Relaxed structures: amorphous Sb20Ag15As15Se50

A learned potential made each cell by melting and quenching, and DFT then relaxed it at 0 K.

A cell of the glass, with its volume free (15 Ag, 15 As, 20 Sb and 50 Se atoms), relaxed in r2SCAN+rVV10:
100
Lattice="13.9769 0 0 0 13.9769 0 0 0 13.9769" pbc="T T T"
Se 12.536 13.682 0.163
Se 10.289 6.395 0.323
Se 8.384 10.695 0.517
As 7.217 1.597 0.552
Se 13.742 7.672 0.832
Se 5.151 6.487 0.945
As 1.288 5.823 1.077
As 4.824 1.076 1.219
Se 4.002 3.287 1.178
As 3.047 7.573 1.159
Se 13.321 2.868 1.279
Se 7.288 3.903 1.308
Se 5.291 10.201 1.612
Ag 9.455 8.915 2.021
Se 1.686 13.66 2.218
Ag 1.827 2.422 2.342
As 10.572 5.361 2.478
Sb 13.023 0.511 2.587
Sb 6.554 8.083 2.551
Se 10.221 1.376 2.788
As 13.009 4.743 2.816
Se 11.232 11.69 2.909
Sb 3.04 10.558 2.984
Sb 8.867 12.881 3.203
Ag 5.699 12.234 3.257
Ag 8.746 3.744 3.387
Ag 13.224 7.948 3.356
Se 5.146 0.693 3.613
As 2.786 7.959 3.64
Se 10.582 7.354 3.745
Se 2.548 4.412 4.227
Sb 5.128 5.014 4.168
Se 7.565 10.515 4.199
Se 0.071 10.253 4.541
Ag 2.799 0.35 4.733
As 4.954 7.662 4.676
Se 12.822 3.526 4.823
Sb 11.518 10.244 5.049
Sb 10.815 1.385 5.343
Se 3.391 11.348 5.58
Se 8.748 13.601 5.713
Se 0.531 0.523 5.939
Se 9.313 3.47 5.916
Se 13.653 6.78 5.858
Sb 6.926 2.324 6.193
Se 7.903 7.805 6.409
Sb 1.51 8.549 6.363
As 8.305 10.199 6.446
Sb 1.215 4.717 6.497
Se 6.324 4.906 6.514
Se 11.77 12.343 6.589
As 5.182 12.681 6.615
Se 3.919 2.407 6.969
As 0.17 12.374 7.04
As 6.154 10.608 7.633
Se 2.817 6.445 7.715
Ag 1.9 0.87 8.171
Se 10.765 8.378 8.151
Sb 11.254 5.193 8.395
Ag 4.622 4.528 8.563
Se 0.175 9.319 8.59
Se 3.873 12.966 8.649
Se 7.254 1.421 8.699
Se 11.446 2.547 8.952
Sb 8.367 7.768 9.007
Sb 4.649 1.559 9.279
Se 0.965 2.978 9.442
Se 8.847 5.219 9.405
Sb 10.943 12.563 9.419
Se 13.607 13.077 9.393
Se 7.464 11.48 9.459
Ag 1.04 6.423 9.681
Sb 11.718 9.779 10.126
Ag 9.173 2.22 10.335
As 4.665 7.683 10.431
Sb 1.703 10.541 10.411
Se 12.524 6.122 10.472
As 13.101 2.16 10.733
Ag 2.863 4.147 10.726
Se 5.128 5.401 10.99
Sb 5.397 10.883 10.984
Se 2.407 8.124 11.39
Ag 7.842 13.947 11.643
Se 9.786 9.114 11.704
Se 1.695 0.7 11.917
Se 10.177 12.935 11.961
Se 6.139 8.638 12.108
Ag 4.254 0.812 12.258
Se 6.554 2.183 12.289
Se 13.822 10.7 12.266
Sb 12.587 4.289 12.426
Se 10.144 2.787 12.731
Se 1.304 5.161 12.704
Se 5.774 12.602 12.808
Sb 8.573 4.776 13.071
Ag 2.286 2.789 13.297
As 10.385 10.806 13.318
Se 3.123 11.355 13.495
Sb 1.063 12.978 13.715
Ag 1.499 9.411 13.965

A cell of the glass, with its volume free (15 Ag, 15 As, 20 Sb and 50 Se atoms), relaxed in r2SCAN+rVV10:
100
Lattice="13.9208 0 0 0 13.9208 0 0 0 13.9208" pbc="T T T"
As 8.081 6.287 0.145
Se 13.445 8.87 0.106
Se 5.1 1.706 0.238
Se 10.915 11.191 0.498
Ag 13.439 0.775 0.7
Se 12.463 3.353 0.716
Se 2.454 10.254 0.743
Ag 5.875 13.119 0.74
Se 7.688 9.566 1.348
Se 8.844 4.329 1.42
Ag 3.33 3.722 1.549
Se 1.012 5.482 1.649
As 9.57 1.222 1.743
As 0.237 10.42 1.792
As 4.123 11.591 1.902
Se 5.076 5.84 2.111
Se 1.778 0.852 2.154
Se 11.494 13.752 2.27
Se 7.947 13.504 2.441
Sb 2.617 7.251 2.621
Sb 9.415 11.085 2.576
Ag 5.445 1.425 2.821
As 12.555 7.025 2.821
Ag 10.817 4.355 3.112
Sb 5.155 9.641 3.469
Se 0.309 8.72 3.612
Sb 0.331 3.274 3.676
As 2.563 12.241 3.719
Se 10.561 8.117 3.846
As 6.261 5.473 4.168
Se 2.82 3.736 4.281
Ag 8.085 1.27 4.498
Se 12.778 5.416 4.633
Se 6.911 11.194 4.643
Se 5.999 3.16 4.72
Se 4.082 13.902 4.715
Sb 11.941 0.477 4.828
Se 10.325 2.559 5.089
As 2.501 5.998 5.062
Se 3.162 10.218 5.067
Se 10.477 12.409 5.782
Se 4.687 6.259 5.939
Se 0.205 12.359 5.906
Se 0.261 2.152 6.134
As 10.978 7.554 6.204
As 5.498 12.467 6.186
Ag 8.078 3.603 6.32
Sb 7.4 8.061 6.377
Se 6.925 0.4 6.695
Se 13.128 8.477 6.746
Ag 0.555 6.162 6.987
Se 9.592 9.295 7.251
Sb 2.425 2.782 7.541
Sb 2.237 12.627 7.562
Se 7.9 5.831 7.66
Sb 12.496 11.33 7.707
Sb 9.628 0.25 7.786
Se 5.615 9.149 7.916
Sb 10.872 4.478 8.326
As 12.998 2.868 8.897
Ag 6.946 3.061 9.021
Se 0.925 4.493 8.985
Ag 12.635 7.46 9.026
Se 0.983 10.891 9.008
Se 12.165 13.725 8.975
As 1.58 0.795 9.118
Sb 2.837 8.211 9.406
Se 8.758 12.268 9.376
Se 5.004 12.955 9.417
Se 9.378 2.618 9.543
Ag 9.743 8.029 9.55
Ag 6.483 5.96 9.836
Se 4.586 2.88 9.917
As 6.512 10.032 10.027
Se 11.094 5.939 10.406
Se 3.947 6.059 10.422
As 3.658 0.726 10.491
Se 0.648 7.776 10.794
Se 11.798 10.255 10.887
Sb 7.105 13.616 10.903
Se 7.583 8.148 10.975
Se 12.605 2.448 11.257
Sb 4.091 10.056 11.351
Sb 11.394 12.836 11.41
Ag 6.417 2.332 11.872
Sb 0.364 10.333 11.863
Se 7.641 4.779 12.099
Se 13.725 13.077 12.538
Sb 13.843 4.297 12.606
Se 6.939 11.823 12.661
Se 2.274 3.177 12.835
As 3.778 6.374 12.799
Sb 10.182 3.633 13.004
Sb 9.212 9.637 13.046
Se 9.448 1.118 13.237
Se 4.977 8.419 13.171
Ag 1.403 7.112 13.352
Ag 5.364 4.454 13.541
Sb 2.66 0.702 13.641
Se 10.258 7.235 13.68

A cell of the glass, with its volume free (15 Ag, 15 As, 20 Sb and 50 Se atoms), relaxed in r2SCAN+rVV10:
100
Lattice="13.9644 0 0 0 13.9644 0 0 0 13.9644" pbc="T T T"
Se 2.17 13.925 0.152
As 10.183 10.902 0.383
Sb 8.256 1.457 0.905
As 8.273 4.217 0.922
Ag 5.757 5.169 1.074
Se 12.657 13.376 1.091
Sb 11.599 6.885 1.201
Se 4.953 12.793 1.404
Sb 11.826 1.972 1.665
Ag 1.538 3.587 1.777
Se 3.534 9.41 1.861
As 0.87 12.797 1.862
Se 10.301 4.756 2.178
Se 11.288 10.146 2.42
Se 3.508 5.218 2.504
Se 13.578 5.975 2.495
Ag 0.951 10.195 2.52
Se 7.471 10.947 2.559
As 5.37 0.836 2.664
Se 7.052 7.224 2.67
Ag 1.926 7.429 2.764
As 2.963 1.604 2.916
Se 9.645 1.123 3.054
Sb 5.7 9.269 3.614
Se 13.756 2.092 3.737
As 9.238 9.664 3.687
As 1.211 0.155 3.966
Ag 13.501 8.237 4.061
Se 6.583 3.859 4.541
Se 3.859 12.17 4.463
As 6 13.271 4.541
Sb 11.841 12.608 4.582
Se 13.782 10.824 4.921
Sb 4.082 4.741 4.987
Sb 7.724 6.193 4.987
Se 3.249 2.268 5.178
Se 11.413 7.328 5.413
Se 9.697 11.283 5.437
As 1.624 7.625 5.589
Se 10.67 3.659 5.931
Se 5.602 7.23 6.059
Ag 12.565 1.884 6.17
Se 0.946 5.419 6.172
Se 5.684 0.62 6.577
Sb 3.992 10.708 6.657
Se 6.568 10.678 6.857
Se 11.967 13.416 7.01
Ag 6.619 3.17 7.125
Sb 12.371 5.629 7.18
Sb 11.33 9.418 7.153
Ag 13.917 11.24 7.547
Se 0.921 2.303 7.578
Sb 7.991 0.133 7.669
As 1.231 8.616 7.786
Se 9.132 8.23 7.941
Ag 5.133 5.557 7.987
Sb 9.329 3.386 8.103
Ag 3.316 0.918 8.368
Ag 5.697 8.597 8.42
Se 2.978 12.231 8.436
As 2.451 6.513 8.494
Ag 0.475 13.879 8.546
Se 13.034 7.894 8.73
Se 4.668 3.192 8.977
Ag 7.469 11.762 9.052
Se 10.256 11.159 9.546
Se 10.517 1.632 9.588
Se 10.221 5.275 9.655
Sb 0.251 2.97 9.921
Ag 4.947 13.024 9.931
Se 7.201 0.254 10.078
Se 3.629 8.13 10.109
Se 0.176 11.798 10.131
Se 1.138 5.442 10.262
Se 6.686 6.012 10.272
Sb 9.508 8.778 10.496
Se 7.027 9.675 10.624
Sb 6.574 3.361 10.847
Se 2.203 1.654 11.073
Sb 11.905 12.515 11.135
As 4.53 6.206 11.317
Sb 10.969 3.425 11.563
Sb 0.247 7.817 12.107
Se 4.326 11.651 12.119
Se 8.875 4.728 12.648
Se 12.146 6.363 12.587
As 11.856 10.25 12.616
Sb 0.222 0.843 12.719
Ag 2.623 3.736 12.96
Se 7.816 12.597 12.983
Se 5.232 3.337 13.067
As 5.51 13.47 13.09
Sb 6.689 10.257 13.223
Se 10.322 1.197 13.289
Se 5.426 7.376 13.281
As 3.364 8.62 13.498
Se 0.003 3.272 13.65
Se 1.98 6.656 13.727
Se 8.984 8.91 13.739
Se 13.884 9.855 13.841

A cell of the glass, with its volume free (15 Ag, 15 As, 20 Sb and 50 Se atoms), relaxed in r2SCAN+rVV10:
100
Lattice="13.8912 0 0 0 13.8912 0 0 0 13.8912" pbc="T T T"
Se 1.136 3.123 0.415
Se 7.807 6.905 0.402
Se 2.52 13.321 0.44
Se 6.191 13.36 0.583
Se 9.297 10.667 0.761
Sb 5.65 5.4 0.906
Ag 13.274 4.989 1.015
Se 12.314 12.805 1.207
Se 12.984 9.094 1.605
Se 9.567 1.01 1.84
As 7.966 2.77 1.78
Sb 7.433 9.169 1.756
Sb 1.41 11.369 1.849
Se 10.652 4.841 1.978
Se 3.423 9.535 1.994
Sb 11.77 2.397 2.292
Se 4.181 2.828 2.281
Ag 1.873 1.532 2.507
Sb 6.046 1.087 2.628
Sb 11.207 10.966 2.592
Sb 0.076 6.882 2.796
Se 5.403 6.572 3.218
Sb 5.063 11.02 3.306
Se 13.82 0.265 3.687
Ag 2.345 7.947 3.785
Se 3.212 12.814 3.856
Se 8.842 8.144 3.993
As 10.55 5.173 4.354
Se 1.228 3.856 4.6
Se 7.299 3.315 4.748
Sb 4.882 4.616 4.835
Se 11.569 2.986 4.878
Se 12.535 6.623 4.871
Se 10.765 13.054 4.884
Se 0.746 10.077 5.07
Se 7.45 12.233 5.109
As 10.344 9.321 5.481
Sb 2.937 2.105 5.603
Se 4.732 9.742 5.616
Ag 6.658 0.986 5.716
Ag 12.651 11.512 5.688
As 0.931 0.261 5.855
Ag 6.922 8.183 5.905
Ag 9.734 1.546 6.02
Se 2.872 6.722 6.054
Sb 2.303 11.788 6.248
As 9.459 11.599 6.253
As 1.227 5.036 6.72
As 7.904 4.443 6.914
Se 5.975 5.911 6.919
Ag 0.593 8.281 6.945
Sb 5.999 11.52 7.182
Se 4.806 13.792 7.269
Se 9.351 8.269 7.47
Se 13.606 1.079 7.69
Se 2.782 3.5 7.825
Ag 3.42 8.355 7.934
As 11.585 13.602 8.195
Se 8.475 1.117 8.259
As 6.742 2.895 8.4
Se 12.396 11.362 8.387
Se 11.338 3.755 8.58
Ag 9.559 5.84 8.561
Ag 7.365 9.557 8.594
Se 12.816 7.601 8.766
As 1.038 11.085 9.11
Ag 10.259 9.981 9.316
Se 3.73 10.415 9.437
Se 7.551 4.534 9.91
Sb 2.431 0.835 9.966
Se 2.604 6.711 10.072
Sb 9.94 2.361 10.251
Se 6.338 7.704 10.336
Se 11.502 0.229 10.514
Se 8.18 11.368 10.481
Se 0.744 2.703 10.623
Sb 12.527 5.29 10.625
Sb 0.269 8.778 10.658
Se 5.906 0.509 10.952
Ag 5.494 11.774 11.01
As 0.937 12.711 11.022
Se 10.243 6.408 11.256
Se 4.465 3.712 11.378
Sb 4.1 8.499 11.46
Se 11.774 9.881 11.59
Sb 7.947 9.192 11.904
As 4.006 1.47 12.146
Sb 2.329 4.952 12.176
As 2.813 11.886 12.41
Ag 8.934 4.534 12.463
Se 11.745 3.34 12.623
As 13.695 1.874 12.713
As 7.601 0.388 12.761
Se 13.591 6.801 12.835
Ag 12.893 11.908 12.782
Se 7.271 2.735 13.338
Se 1.4 10.127 13.284
Se 5.983 10.118 13.282
Sb 11.37 8.021 13.415
Se 3.558 6.659 13.879

A cell of the glass, with its volume free (15 Ag, 15 As, 20 Sb and 50 Se atoms), relaxed in r2SCAN+rVV10:
100
Lattice="13.9481 0 0 0 13.9481 0 0 0 13.9481" pbc="T T T"
As 6.106 11.601 0.083
Se 8.41 12.259 0.123
Ag 4.491 13.839 0.321
Sb 11.912 1.709 0.599
Se 7.845 6.477 0.96
Sb 4.995 5.79 1.099
Se 8.805 2.362 1.306
Ag 3.848 9.222 1.252
Se 2.607 11.661 1.278
Se 2.618 4.468 1.431
As 9.518 4.751 1.439
Sb 0.066 11.814 1.607
Se 12.507 4.165 1.703
Se 6.389 9.949 1.747
Ag 8.859 8.863 1.854
Se 10.503 11.039 2.4
Ag 6.538 1.909 2.498
Se 0.5 7.267 2.623
Se 13.853 0.183 2.73
Sb 2.216 1.712 2.802
Se 4.572 0.326 2.868
Se 5.712 4.336 3.225
As 11.911 9.293 3.356
As 1.695 5.406 3.466
Se 4.281 7.554 3.456
Se 13.789 3.731 3.633
Se 9.672 5.049 3.828
Sb 7.415 6.438 3.937
Sb 2.161 9.019 3.903
Sb 7.036 12.431 3.878
As 10.651 0.414 3.972
Se 13.642 10.808 4.074
As 9.661 12.138 4.411
Se 8.744 8.76 4.67
Sb 8.472 1.916 4.811
Se 2.115 2.078 5.388
Sb 5.893 10.163 5.397
Se 3.62 11.47 5.46
As 10.903 9.102 5.639
Sb 4.451 4.99 5.719
Se 11.883 0.627 6.026
Sb 4.458 0.74 5.989
Se 11.727 6.847 5.984
Sb 0.215 13.255 6.075
Se 7.396 13.848 6.143
Se 1.436 7.908 6.24
Se 5.768 2.954 6.546
Se 6.608 6.284 6.517
Se 9.828 3.205 6.642
Ag 9.829 11.36 6.885
As 3.582 8.04 7.346
Ag 2.031 10.761 7.311
Se 7.098 11.007 7.595
Se 13.461 11.179 7.741
Ag 8.628 5.238 8.169
Se 9.166 7.958 8.204
Se 0.558 0.722 8.257
Se 3.367 5.858 8.369
Sb 12.667 6.958 8.413
Se 4.19 0.886 8.642
Sb 10.298 1.603 8.685
As 7.184 9.056 9.067
Se 10.231 12.729 9.068
Se 11.225 4.928 9.284
Se 3.187 9.416 9.341
Se 7.839 1.502 9.431
As 7.173 3.782 9.728
Ag 5.438 6.179 9.75
As 10.959 8.594 9.763
Sb 13.758 12.767 9.82
Ag 4.636 3.311 9.884
Se 0.479 4.051 10.018
Sb 4.587 12.654 9.959
As 8.138 12.513 10.275
Sb 1.485 7.744 10.598
Sb 12.943 2.124 11.036
As 8.271 10.153 11.082
Se 2.186 12.56 11.165
Se 2.489 3.857 11.309
Se 13.639 9.637 11.319
Se 7.23 6.799 11.422
Sb 10.729 6.454 11.502
Ag 2.626 1.279 11.682
Se 5.196 0.488 11.87
Se 5.967 10.313 11.934
Sb 7.733 4.378 12.251
Se 13.309 6.28 12.315
As 8.819 13.883 12.31
Ag 5.052 7.584 12.441
Se 11.056 3.178 12.483
Se 11.169 13.422 12.542
Ag 2.431 10.469 12.863
Se 2.608 7.826 12.977
Ag 10.907 10.994 13.109
Se 0.355 1.658 13.24
Se 5.306 3.858 13.166
As 13.229 8.446 13.454
Ag 6.862 1.647 13.622
Se 10.831 8.546 13.644
Ag 0.655 4.366 13.669

A cell of the glass, with its volume free (15 Ag, 15 As, 20 Sb and 50 Se atoms), relaxed in r2SCAN+rVV10:
100
Lattice="13.9924 0 0 0 13.9924 0 0 0 13.9924" pbc="T T T"
Se 3.172 4.524 0.133
Se 12.608 11.084 0.346
Se 7.897 9.344 0.376
As 4.296 12.78 0.549
Se 10.111 6.618 0.641
As 1.763 12.587 0.662
Se 11.643 0.621 0.809
Sb 0.897 5.719 0.773
Se 6.215 6.137 1.241
Sb 7.528 11.706 1.371
Se 5.094 2.083 1.544
Se 13.65 3.625 1.502
Sb 13.777 9.101 1.653
As 9.673 1.144 2.108
Se 4.76 9.607 2.084
Se 9.532 3.573 2.175
As 6.785 8.214 2.208
Se 1.609 0.323 2.313
Ag 11.8 5.109 2.712
As 6.275 0.435 2.882
Ag 4.445 5.343 2.919
Se 1.416 10.541 3.076
Se 1.274 6.582 3.284
Se 11.737 9.311 3.308
Se 9.012 11.527 3.63
Ag 3.341 8.104 3.665
Sb 0.274 12.902 4.037
Se 2.94 3.625 4.143
Se 10.843 1.153 4.22
Se 4.726 13.07 4.215
Se 6.769 2.244 4.331
As 11.713 7.155 4.331
Sb 13.133 3.554 4.944
Sb 9.194 7.9 4.939
As 6.384 5.425 5.029
Ag 6.909 11.985 5.092
Sb 10.953 12.667 5.093
Se 5.813 7.781 5.287
As 1.383 5.122 5.366
Se 8.791 5.406 5.538
Ag 8.268 0.781 5.765
Se 0.062 1.24 5.776
Se 1.87 12.273 5.996
Sb 0.361 9.911 6.062
Sb 4.032 2.626 6.339
Se 13.118 7.26 6.25
Se 2.514 8.472 6.319
Ag 5.451 13.963 6.505
Se 11.622 3.832 7.066
As 5.716 4.555 7.237
Se 9.724 9.069 7.235
Sb 7.449 10.385 7.291
Se 9.792 13.445 7.324
As 7.639 2.953 7.419
Ag 11.785 1.198 7.487
Ag 1.721 0.425 7.617
As 5.779 8.307 7.693
As 3.9 9.957 7.694
Se 2.019 3.546 7.871
Ag 12.889 5.604 8.442
Se 6.318 1.239 8.521
Sb 12.26 11.504 8.533
Sb 3.031 5.84 8.701
Se 0.248 9.892 8.728
Sb 8.508 6.31 9.211
Ag 5.106 12.413 9.321
Se 13.362 13.649 9.535
Se 8.478 3.696 9.574
Se 3.278 0.163 9.651
Ag 11.126 3.267 9.735
Se 7.287 11.133 9.729
Ag 8.123 13.626 9.692
Se 3.303 9.271 9.901
Se 0.818 6.461 9.97
Se 10.83 6.305 10.415
Ag 5.559 8.481 10.637
Se 11.071 10.643 10.71
Se 13.426 2.747 10.804
Se 4.238 4.853 10.801
Sb 1.574 12.579 10.777
Se 9.741 1.057 11.213
Se 7.5 7.125 11.438
As 0.353 4.768 11.681
Se 5.796 1.117 11.806
As 2.534 3.553 11.971
Sb 13.46 10.168 12.006
Sb 10.299 8.026 12.338
Se 4.502 11.644 12.443
Se 12.918 7.737 12.581
Sb 11.068 13.208 12.615
Se 7.818 4.026 12.794
Ag 5.121 6.411 12.845
Se 1.014 0.096 12.859
Se 8.628 12.311 13.068
Sb 7.926 1.462 13.184
Ag 12.828 2.499 13.287
Se 1.905 8.741 13.329
Sb 4.363 9.169 13.412
As 4.133 1.067 13.584
Sb 10.224 4.232 13.706
